Relaxed structures: P63/mmc Ti3SiC2(0001) on Fm-3m Ag(111)

12 cells of Ti3SiC2(0001) on 13 of Ag(111), with [1-100] along [3-41]; the film is strained by −2.0% and −2.0% in the plane and +1.4% along its normal. The learned potential PET-MAD placed the film on the substrate, for up to three pairs of terminations. DFT then relaxed up to 6 Å on each side of the interface, with the rest of the substrate held and the rest of the film rigid, and the same atoms of each slab alone.

The interface (65 Ag, 48 C, 24 Si and 72 Ti atoms), relaxed in r2SCAN+rVV10:
209
Lattice="-2.8869 10.0004 0 -7.2172 -7.5003 0 0 0 40.96" pbc="T T F"
Ag -7.216 -5.835 6.601
Ag -5.772 -3.334 6.601
Ag -7.216 -0.834 6.601
Ag -4.329 -0.834 6.601
Ag -1.442 -0.834 6.601
Ag -8.659 1.666 6.601
Ag -5.772 1.666 6.601
Ag -2.886 1.666 6.601
Ag -7.216 4.166 6.601
Ag -4.329 4.166 6.601
Ag -1.442 4.166 6.601
Ag -5.772 6.666 6.601
Ag -2.886 6.666 6.601
Ag -5.773 -5.004 8.96
Ag -7.216 -2.504 8.96
Ag -4.329 -2.504 8.96
Ag -8.659 -0.004 8.96
Ag -5.773 -0.004 8.96
Ag -2.886 -0.004 8.96
Ag -7.216 2.496 8.96
Ag -4.329 2.496 8.96
Ag -1.442 2.496 8.96
Ag -5.773 4.996 8.96
Ag -2.886 4.996 8.96
Ag -4.329 7.497 8.96
Ag -2.886 9.997 8.96
Ag -7.217 -4.167 11.31
Ag -4.33 -4.167 11.31
Ag -8.661 -1.667 11.31
Ag -5.774 -1.667 11.31
Ag -2.887 -1.667 11.31
Ag -7.217 0.833 11.31
Ag -4.33 0.833 11.31
Ag -1.443 0.833 11.31
Ag -8.661 3.334 11.31
Ag -5.774 3.334 11.31
Ag -2.887 3.334 11.31
Ag -4.33 5.834 11.31
Ag -2.887 8.334 11.31
Ag -2.866 1.627 13.647
Ag -5.814 1.66 13.618
Ag -4.293 4.144 13.626
Ag -7.2 4.224 13.629
Ag -7.194 -5.829 13.681
Ag -5.769 -3.304 13.662
Ag -7.252 -0.843 13.657
Ag -4.348 -0.828 13.671
Ag -1.43 -0.836 13.706
Ag -8.677 1.684 13.67
Ag -1.416 4.137 13.658
Ag -5.747 6.701 13.665
Ag -2.877 6.653 13.691
Ag -4.403 2.368 15.931
Ag -5.903 0.011 16.015
Ag -7.25 2.705 15.973
Ag -2.807 4.881 16.037
Ag -5.6 5.025 15.97
Ag -7.236 -7.421 16.106
Ag -5.76 -4.876 16.059
Ag -7.244 -2.488 16.097
Ag -4.291 -2.522 16.069
Ag -2.96 -0.111 16.086
Ag -8.662 0.116 16.078
Ag -1.515 2.401 16.065
Ag -4.219 7.48 16.114
Ti -6.364 -5.953 18.489
Ti -5.639 -3.014 18.493
Ti -2.754 -2.161 18.487
Ti -7.787 -0.94 18.495
Ti -4.872 -0.097 18.494
Ti -1.995 0.753 18.485
Ti -7.071 1.944 18.494
Ti -4.167 2.854 18.499
Ti -1.288 3.68 18.489
Ti -6.392 4.906 18.494
Ti -3.489 5.772 18.492
Ti -2.752 8.641 18.487
C -5.875 3.237 19.544
C -5.162 -4.682 19.572
C -7.31 -2.592 19.587
C -4.429 -1.759 19.574
C -1.541 -0.921 19.567
C -6.578 0.309 19.571
C -3.694 1.172 19.557
C -0.812 2.001 19.572
C -8.752 2.392 19.562
C -2.98 4.092 19.565
C -5.168 6.16 19.56
C -2.26 6.986 19.57
Ti -6.832 -4.262 20.888
Ti -3.949 -3.426 20.886
Ti -6.106 -1.343 20.888
Ti -3.218 -0.504 20.887
Ti -0.334 0.322 20.886
Ti -8.275 0.735 20.887
Ti -5.383 1.575 20.884
Ti -2.496 2.414 20.885
Ti -7.555 3.65 20.884
Ti -4.672 4.495 20.885
Ti -1.782 5.327 20.888
Ti -3.95 7.41 20.887
C -6.35 -5.929 22.163
C -5.629 -3.011 22.166
C -2.744 -2.175 22.161
C -7.792 -0.926 22.165
C -4.904 -0.091 22.163
C -2.019 0.742 22.161
C -7.07 1.989 22.16
C -4.186 2.826 22.16
C -1.299 3.659 22.165
C -6.353 4.906 22.16
C -3.467 5.742 22.161
C -2.742 8.656 22.16
Ti -5.147 -4.676 23.283
Ti -7.312 -2.593 23.283
Ti -4.425 -1.76 23.283
Ti -1.538 -0.926 23.283
Ti -6.59 0.324 23.283
Ti -3.703 1.157 23.283
Ti -0.816 1.991 23.283
Ti -8.755 2.407 23.283
Ti -5.869 3.241 23.283
Ti -2.982 4.074 23.283
Ti -5.147 6.157 23.283
Ti -2.26 6.991 23.283
Si -6.83 -4.262 25.33
Si -3.944 -3.428 25.33
Si -6.109 -1.345 25.33
Si -3.222 -0.511 25.33
Si -0.335 0.322 25.33
Si -8.274 0.739 25.33
Si -5.387 1.572 25.33
Si -2.5 2.405 25.33
Si -7.552 3.655 25.33
Si -4.665 4.489 25.33
Si -1.778 5.322 25.33
Si -3.944 7.406 25.33
Ti -5.146 -4.678 27.378
Ti -7.311 -2.594 27.378
Ti -4.425 -1.761 27.378
Ti -1.538 -0.927 27.378
Ti -6.59 0.323 27.378
Ti -3.703 1.156 27.378
Ti -0.816 1.989 27.378
Ti -8.755 2.406 27.378
Ti -5.868 3.239 27.378
Ti -2.981 4.073 27.378
Ti -5.146 6.156 27.378
Ti -2.259 6.99 27.378
C -6.349 -5.927 28.508
C -5.627 -3.01 28.508
C -2.74 -2.177 28.508
C -7.792 -0.927 28.508
C -4.905 -0.093 28.508
C -2.018 0.74 28.508
C -7.07 1.99 28.508
C -4.184 2.823 28.508
C -1.297 3.657 28.508
C -6.349 4.907 28.508
C -3.462 5.74 28.508
C -2.74 8.657 28.508
Ti -6.831 -4.259 29.806
Ti -3.944 -3.426 29.806
Ti -6.109 -1.343 29.806
Ti -3.222 -0.509 29.806
Ti -0.336 0.324 29.806
Ti -8.274 0.741 29.806
Ti -5.388 1.574 29.806
Ti -2.501 2.408 29.806
Ti -7.553 3.658 29.806
Ti -4.666 4.491 29.806
Ti -1.779 5.324 29.806
Ti -3.944 7.408 29.806
C -5.145 -4.676 31.096
C -7.31 -2.593 31.096
C -4.423 -1.759 31.096
C -1.537 -0.926 31.096
C -6.589 0.324 31.096
C -3.702 1.158 31.096
C -0.815 1.991 31.096
C -8.754 2.408 31.096
C -5.867 3.241 31.096
C -2.98 4.074 31.096
C -5.145 6.158 31.096
C -2.258 6.991 31.096
Ti -6.349 -5.926 32.237
Ti -5.627 -3.009 32.237
Ti -2.74 -2.176 32.237
Ti -7.792 -0.926 32.237
Ti -4.906 -0.092 32.237
Ti -2.019 0.741 32.237
Ti -7.071 1.991 32.237
Ti -4.184 2.824 32.237
Ti -1.297 3.658 32.237
Ti -6.349 4.908 32.237
Ti -3.462 5.741 32.237
Ti -2.74 8.658 32.237
Si -6.839 -4.261 34.357
Si -3.952 -3.428 34.357
Si -6.117 -1.344 34.357
Si -3.23 -0.511 34.357
Si -0.343 0.323 34.357
Si -8.282 0.739 34.357
Si -5.395 1.573 34.357
Si -2.509 2.406 34.357
Si -7.561 3.656 34.357
Si -4.674 4.49 34.357
Si -1.787 5.323 34.357
Si -3.952 7.406 34.357

The strained slab of P63/mmc Ti3SiC2(0001) alone (48 C, 24 Si and 72 Ti atoms), relaxed in r2SCAN+rVV10:
144
Lattice="-2.8869 10.0004 0 -7.2172 -7.5003 0 0 0 30.24" pbc="T T F"
Ti -6.349 -5.927 7.204
Ti -5.627 -3.01 7.204
Ti -2.74 -2.177 7.204
Ti -7.792 -0.927 7.204
Ti -4.906 -0.094 7.204
Ti -2.019 0.74 7.204
Ti -7.071 1.99 7.204
Ti -4.184 2.823 7.204
Ti -1.297 3.657 7.204
Ti -6.349 4.907 7.204
Ti -3.462 5.74 7.204
Ti -2.74 8.657 7.204
C -5.146 -4.677 8.268
C -7.311 -2.594 8.268
C -4.424 -1.76 8.268
C -1.537 -0.927 8.268
C -6.589 0.323 8.268
C -3.702 1.156 8.268
C -0.815 1.99 8.268
C -8.754 2.406 8.268
C -5.867 3.24 8.268
C -2.981 4.073 8.268
C -5.146 6.157 8.268
C -2.259 6.99 8.268
Ti -6.829 -4.261 9.601
Ti -3.942 -3.427 9.601
Ti -6.108 -1.344 9.601
Ti -3.221 -0.511 9.601
Ti -0.334 0.323 9.601
Ti -8.273 0.74 9.601
Ti -5.386 1.573 9.601
Ti -2.499 2.406 9.601
Ti -7.551 3.656 9.601
Ti -4.664 4.49 9.601
Ti -1.777 5.323 9.601
Ti -3.942 7.407 9.601
C -6.348 -5.927 10.876
C -5.627 -3.011 10.876
C -2.74 -2.177 10.876
C -7.792 -0.927 10.876
C -4.905 -0.094 10.876
C -2.018 0.739 10.876
C -7.07 1.99 10.876
C -4.183 2.823 10.876
C -1.296 3.656 10.876
C -6.348 4.906 10.876
C -3.462 5.74 10.876
C -2.74 8.656 10.876
Ti -5.145 -4.677 11.996
Ti -7.31 -2.594 11.996
Ti -4.423 -1.761 11.996
Ti -1.536 -0.927 11.996
Ti -6.588 0.323 11.996
Ti -3.702 1.156 11.996
Ti -0.815 1.99 11.996
Ti -8.754 2.406 11.996
Ti -5.867 3.24 11.996
Ti -2.98 4.073 11.996
Ti -5.145 6.156 11.996
Ti -2.258 6.99 11.996
Si -6.829 -4.263 14.044
Si -3.942 -3.429 14.044
Si -6.107 -1.346 14.044
Si -3.22 -0.512 14.044
Si -0.333 0.321 14.044
Si -8.272 0.738 14.044
Si -5.385 1.571 14.044
Si -2.498 2.404 14.044
Si -7.55 3.654 14.044
Si -4.664 4.488 14.044
Si -1.777 5.321 14.044
Si -3.942 7.405 14.044
Ti -5.144 -4.679 16.092
Ti -7.31 -2.595 16.092
Ti -4.423 -1.762 16.092
Ti -1.536 -0.928 16.092
Ti -6.588 0.322 16.092
Ti -3.701 1.155 16.092
Ti -0.814 1.988 16.092
Ti -8.753 2.405 16.092
Ti -5.866 3.238 16.092
Ti -2.979 4.072 16.092
Ti -5.144 6.155 16.092
Ti -2.258 6.989 16.092
C -6.347 -5.928 17.222
C -5.625 -3.011 17.222
C -2.738 -2.178 17.222
C -7.79 -0.928 17.222
C -4.904 -0.094 17.222
C -2.017 0.739 17.222
C -7.069 1.989 17.222
C -4.182 2.822 17.222
C -1.295 3.656 17.222
C -6.347 4.906 17.222
C -3.46 5.739 17.222
C -2.738 8.656 17.222
Ti -6.829 -4.26 18.52
Ti -3.942 -3.427 18.52
Ti -6.108 -1.343 18.52
Ti -3.221 -0.51 18.52
Ti -0.334 0.323 18.52
Ti -8.273 0.74 18.52
Ti -5.386 1.573 18.52
Ti -2.499 2.407 18.52
Ti -7.551 3.657 18.52
Ti -4.664 4.49 18.52
Ti -1.777 5.324 18.52
Ti -3.942 7.407 18.52
C -5.143 -4.677 19.81
C -7.309 -2.593 19.81
C -4.422 -1.76 19.81
C -1.535 -0.927 19.81
C -6.587 0.323 19.81
C -3.7 1.157 19.81
C -0.813 1.99 19.81
C -8.752 2.407 19.81
C -5.865 3.24 19.81
C -2.978 4.073 19.81
C -5.143 6.157 19.81
C -2.257 6.99 19.81
Ti -6.347 -5.927 20.951
Ti -5.626 -3.01 20.951
Ti -2.739 -2.177 20.951
Ti -7.791 -0.927 20.951
Ti -4.904 -0.093 20.951
Ti -2.017 0.74 20.951
Ti -7.069 1.99 20.951
Ti -4.182 2.823 20.951
Ti -1.295 3.657 20.951
Ti -6.347 4.907 20.951
Ti -3.46 5.74 20.951
Ti -2.739 8.657 20.951
Si -6.837 -4.262 23.071
Si -3.95 -3.428 23.071
Si -6.115 -1.345 23.071
Si -3.228 -0.512 23.071
Si -0.342 0.322 23.071
Si -8.281 0.739 23.071
Si -5.394 1.572 23.071
Si -2.507 2.405 23.071
Si -7.559 3.655 23.071
Si -4.672 4.489 23.071
Si -1.785 5.322 23.071
Si -3.95 7.405 23.071

The interface (65 Ag, 48 C, 24 Si and 72 Ti atoms), relaxed in r2SCAN+rVV10:
209
Lattice="-2.8869 10.0004 0 -7.2172 -7.5003 0 0 0 40.96" pbc="T T F"
Ag -7.216 -5.835 6.732
Ag -5.772 -3.334 6.732
Ag -7.216 -0.834 6.732
Ag -4.329 -0.834 6.732
Ag -1.442 -0.834 6.732
Ag -8.659 1.666 6.732
Ag -5.772 1.666 6.732
Ag -2.886 1.666 6.732
Ag -7.216 4.166 6.732
Ag -4.329 4.166 6.732
Ag -1.442 4.166 6.732
Ag -5.772 6.666 6.732
Ag -2.886 6.666 6.732
Ag -5.773 -5.004 9.091
Ag -7.216 -2.504 9.091
Ag -4.329 -2.504 9.091
Ag -8.659 -0.004 9.091
Ag -5.773 -0.004 9.091
Ag -2.886 -0.004 9.091
Ag -7.216 2.496 9.091
Ag -4.329 2.496 9.091
Ag -1.442 2.496 9.091
Ag -5.773 4.996 9.091
Ag -2.886 4.996 9.091
Ag -4.329 7.497 9.091
Ag -2.886 9.997 9.091
Ag -7.217 -4.167 11.441
Ag -4.33 -4.167 11.441
Ag -8.661 -1.667 11.441
Ag -5.774 -1.667 11.441
Ag -2.887 -1.667 11.441
Ag -7.217 0.833 11.441
Ag -4.33 0.833 11.441
Ag -1.443 0.833 11.441
Ag -8.661 3.334 11.441
Ag -5.774 3.334 11.441
Ag -2.887 3.334 11.441
Ag -4.33 5.834 11.441
Ag -2.887 8.334 11.441
Ag -5.762 1.668 13.726
Ag -7.195 -5.826 13.8
Ag -5.771 -3.317 13.8
Ag -1.439 -0.86 13.846
Ag -7.245 -0.837 13.768
Ag -4.323 -0.838 13.774
Ag -2.855 1.642 13.78
Ag -8.659 1.677 13.764
Ag -7.19 4.206 13.78
Ag -4.322 4.169 13.784
Ag -1.436 4.154 13.801
Ag -2.899 6.682 13.829
Ag -5.74 6.671 13.868
Ag -5.835 0.008 16.026
Ag -4.307 2.446 16.045
Ag -7.172 2.533 16.02
Ag -7.214 -7.46 16.125
Ag -5.737 -4.974 16.15
Ag -4.355 -2.513 16.149
Ag -2.863 5.005 16.123
Ag -7.259 -2.482 16.185
Ag -2.933 -0.047 16.196
Ag -8.702 0.075 16.174
Ag -1.42 2.476 16.191
Ag -5.689 4.984 16.276
Ag -4.333 7.531 16.719
Si -6.79 -5.854 18.388
Si -5.934 -2.752 18.393
Si -3.388 -1.816 18.413
Si -7.9 -0.919 18.393
Si -2.533 1.293 18.368
Si -1.73 3.911 18.39
Si -7.18 4.992 18.389
Si -3.842 5.557 18.412
Si -2.85 8.97 18.417
Si -5.387 0.135 18.459
Si -7.421 2.181 18.461
Si -4.631 2.945 18.467
Ti -4.358 7.587 20.371
Ti -7.245 -4.076 20.459
Ti -4.373 -3.246 20.476
Ti -6.498 -1.164 20.526
Ti -3.645 -0.289 20.477
Ti -0.757 0.517 20.475
Ti -8.652 0.903 20.483
Ti -5.807 1.753 20.516
Ti -2.928 2.62 20.518
Ti -7.99 3.815 20.522
Ti -5.119 4.649 20.471
Ti -2.179 5.501 20.48
C -5.571 -4.496 21.602
C -7.725 -2.417 21.604
C -4.824 -1.574 21.611
C -1.955 -0.753 21.558
C -7.001 0.5 21.631
C -4.12 1.352 21.626
C -1.235 2.18 21.595
C -9.187 2.572 21.608
C -6.302 3.421 21.622
C -3.415 4.274 21.607
C -5.561 6.346 21.556
C -2.686 7.173 21.562
Ti -6.773 -5.745 22.9
Ti -6.042 -2.832 22.899
Ti -3.148 -1.996 22.872
Ti -8.216 -0.747 22.897
Ti -5.317 0.087 22.908
Ti -2.434 0.921 22.895
Ti -7.495 2.168 22.91
Ti -4.605 3.013 22.906
Ti -1.714 3.844 22.899
Ti -6.768 5.095 22.894
Ti -3.886 5.931 22.871
Ti -3.166 8.83 22.873
C -7.249 -4.078 24.176
C -4.362 -3.244 24.176
C -6.527 -1.161 24.176
C -3.64 -0.328 24.176
C -0.753 0.506 24.176
C -8.692 0.923 24.176
C -5.805 1.756 24.176
C -2.918 2.589 24.176
C -7.97 3.839 24.176
C -5.084 4.673 24.176
C -2.197 5.506 24.176
C -4.362 7.589 24.176
Ti -5.565 -4.494 25.306
Ti -7.73 -2.411 25.306
Ti -4.843 -1.578 25.306
Ti -1.956 -0.744 25.306
Ti -7.008 0.506 25.306
Ti -4.121 1.339 25.306
Ti -1.234 2.173 25.306
Ti -9.173 2.589 25.306
Ti -6.287 3.423 25.306
Ti -3.4 4.256 25.306
Ti -5.565 6.339 25.306
Ti -2.678 7.173 25.306
Si -6.769 -5.745 27.353
Si -6.048 -2.829 27.353
Si -3.161 -1.995 27.353
Si -8.213 -0.745 27.353
Si -5.326 0.088 27.353
Si -2.439 0.921 27.353
Si -7.491 2.172 27.353
Si -4.604 3.005 27.353
Si -1.717 3.838 27.353
Si -6.769 5.088 27.353
Si -3.882 5.922 27.353
Si -3.161 8.838 27.353
Ti -5.566 -4.494 29.401
Ti -7.731 -2.411 29.401
Ti -4.844 -1.578 29.401
Ti -1.958 -0.744 29.401
Ti -7.009 0.506 29.401
Ti -4.123 1.339 29.401
Ti -1.236 2.173 29.401
Ti -9.175 2.589 29.401
Ti -6.288 3.423 29.401
Ti -3.401 4.256 29.401
Ti -5.566 6.339 29.401
Ti -2.679 7.173 29.401
C -7.249 -4.078 30.523
C -4.362 -3.244 30.523
C -6.527 -1.161 30.523
C -3.64 -0.328 30.523
C -0.753 0.506 30.523
C -8.692 0.923 30.523
C -5.805 1.756 30.523
C -2.918 2.589 30.523
C -7.97 3.839 30.523
C -5.084 4.673 30.523
C -2.197 5.506 30.523
C -4.362 7.589 30.523
Ti -6.769 -5.742 31.813
Ti -6.047 -2.826 31.813
Ti -3.16 -1.992 31.813
Ti -8.213 -0.742 31.813
Ti -5.326 0.091 31.813
Ti -2.439 0.925 31.813
Ti -7.491 2.175 31.813
Ti -4.604 3.008 31.813
Ti -1.717 3.841 31.813
Ti -6.769 5.091 31.813
Ti -3.882 5.925 31.813
Ti -3.16 8.841 31.813
C -5.565 -4.493 33.137
C -7.73 -2.409 33.137
C -4.843 -1.576 33.137
C -1.956 -0.742 33.137
C -7.008 0.508 33.137
C -4.121 1.341 33.137
C -1.234 2.174 33.137
C -9.173 2.591 33.137
C -6.286 3.424 33.137
C -3.4 4.258 33.137
C -5.565 6.341 33.137
C -2.678 7.175 33.137
Ti -7.25 -4.074 34.228
Ti -4.363 -3.24 34.228
Ti -6.528 -1.157 34.228
Ti -3.641 -0.324 34.228
Ti -0.754 0.51 34.228
Ti -8.693 0.926 34.228
Ti -5.806 1.76 34.228
Ti -2.919 2.593 34.228
Ti -7.971 3.843 34.228
Ti -5.084 4.677 34.228
Ti -2.197 5.51 34.228
Ti -4.363 7.593 34.228

The strained slab of P63/mmc Ti3SiC2(0001) alone (48 C, 24 Si and 72 Ti atoms), relaxed in r2SCAN+rVV10:
144
Lattice="-2.8869 10.0004 0 -7.2172 -7.5003 0 0 0 30.24" pbc="T T F"
Si -4.361 1.025 7.043
Si -4.456 3.328 7.145
Si -6.528 0.037 7.164
Si -2.24 0.019 7.207
Si -6.678 4.207 7.226
Si -2.797 8.825 7.24
Si -5.805 -4.645 7.253
Si -8.857 -0.803 7.337
Si -7.768 2.125 7.343
Si -5.538 -2.28 7.357
Si -3.174 -2.146 7.389
Si -2.384 4.382 7.391
Ti -7.213 -4.043 9.384
Ti -3.666 -0.35 9.449
Ti -0.743 0.463 9.422
Ti -5.819 1.737 9.398
Ti -2.942 2.603 9.411
Ti -4.347 7.603 9.422
Ti -4.346 -3.245 9.481
Ti -6.553 -1.173 9.527
Ti -8.678 0.9 9.504
Ti -7.964 3.834 9.494
Ti -5.055 4.655 9.46
Ti -2.185 5.523 9.606
C -1.948 -0.749 10.545
C -4.123 1.334 10.539
C -1.224 2.17 10.467
C -5.54 6.329 10.548
C -5.568 -4.492 10.583
C -7.719 -2.428 10.596
C -4.84 -1.588 10.601
C -6.994 0.506 10.598
C -9.181 2.587 10.576
C -6.271 3.42 10.56
C -3.404 4.227 10.603
C -2.692 7.187 10.622
Ti -2.435 0.921 11.848
Ti -6.773 -5.744 11.854
Ti -6.037 -2.841 11.88
Ti -3.151 -1.997 11.869
Ti -8.205 -0.744 11.913
Ti -5.314 0.088 11.87
Ti -7.479 2.172 11.877
Ti -4.599 2.992 11.863
Ti -1.705 3.812 11.872
Ti -6.762 5.087 11.871
Ti -3.886 5.923 11.887
Ti -3.162 8.844 11.875
C -7.244 -4.082 13.152
C -4.357 -3.249 13.152
C -6.522 -1.166 13.152
C -3.636 -0.332 13.152
C -0.749 0.501 13.152
C -8.688 0.918 13.152
C -5.801 1.751 13.152
C -2.914 2.585 13.152
C -7.966 3.835 13.152
C -5.079 4.668 13.152
C -2.192 5.501 13.152
C -4.357 7.585 13.152
Ti -5.56 -4.499 14.281
Ti -7.725 -2.415 14.281
Ti -4.838 -1.582 14.281
Ti -1.952 -0.749 14.281
Ti -7.004 0.501 14.281
Ti -4.117 1.335 14.281
Ti -1.23 2.168 14.281
Ti -9.169 2.585 14.281
Ti -6.282 3.418 14.281
Ti -3.395 4.251 14.281
Ti -5.56 6.335 14.281
Ti -2.673 7.168 14.281
Si -6.765 -5.75 16.329
Si -6.043 -2.833 16.329
Si -3.156 -2 16.329
Si -8.208 -0.75 16.329
Si -5.321 0.084 16.329
Si -2.434 0.917 16.329
Si -7.487 2.167 16.329
Si -4.6 3 16.329
Si -1.713 3.834 16.329
Si -6.765 5.084 16.329
Si -3.878 5.917 16.329
Si -3.156 8.834 16.329
Ti -5.561 -4.499 18.377
Ti -7.727 -2.416 18.377
Ti -4.84 -1.582 18.377
Ti -1.953 -0.749 18.377
Ti -7.005 0.501 18.377
Ti -4.118 1.335 18.377
Ti -1.231 2.168 18.377
Ti -9.17 2.585 18.377
Ti -6.283 3.418 18.377
Ti -3.396 4.251 18.377
Ti -5.561 6.335 18.377
Ti -2.675 7.168 18.377
C -7.244 -4.082 19.499
C -4.357 -3.249 19.499
C -6.522 -1.165 19.499
C -3.636 -0.332 19.499
C -0.749 0.501 19.499
C -8.688 0.918 19.499
C -5.801 1.751 19.499
C -2.914 2.585 19.499
C -7.966 3.835 19.499
C -5.079 4.668 19.499
C -2.192 5.501 19.499
C -4.357 7.585 19.499
Ti -6.764 -5.747 20.789
Ti -6.043 -2.83 20.789
Ti -3.156 -1.997 20.789
Ti -8.208 -0.747 20.789
Ti -5.321 0.087 20.789
Ti -2.434 0.92 20.789
Ti -7.486 2.17 20.789
Ti -4.599 3.003 20.789
Ti -1.712 3.837 20.789
Ti -6.764 5.087 20.789
Ti -3.878 5.92 20.789
Ti -3.156 8.837 20.789
C -5.56 -4.497 22.112
C -7.725 -2.414 22.112
C -4.838 -1.58 22.112
C -1.952 -0.747 22.112
C -7.004 0.503 22.112
C -4.117 1.336 22.112
C -1.23 2.17 22.112
C -9.169 2.586 22.112
C -6.282 3.42 22.112
C -3.395 4.253 22.112
C -5.56 6.337 22.112
C -2.673 7.17 22.112
Ti -7.245 -4.079 23.204
Ti -4.358 -3.245 23.204
Ti -6.523 -1.162 23.204
Ti -3.636 -0.328 23.204
Ti -0.749 0.505 23.204
Ti -8.688 0.922 23.204
Ti -5.801 1.755 23.204
Ti -2.915 2.588 23.204
Ti -7.967 3.839 23.204
Ti -5.08 4.672 23.204
Ti -2.193 5.505 23.204
Ti -4.358 7.589 23.204
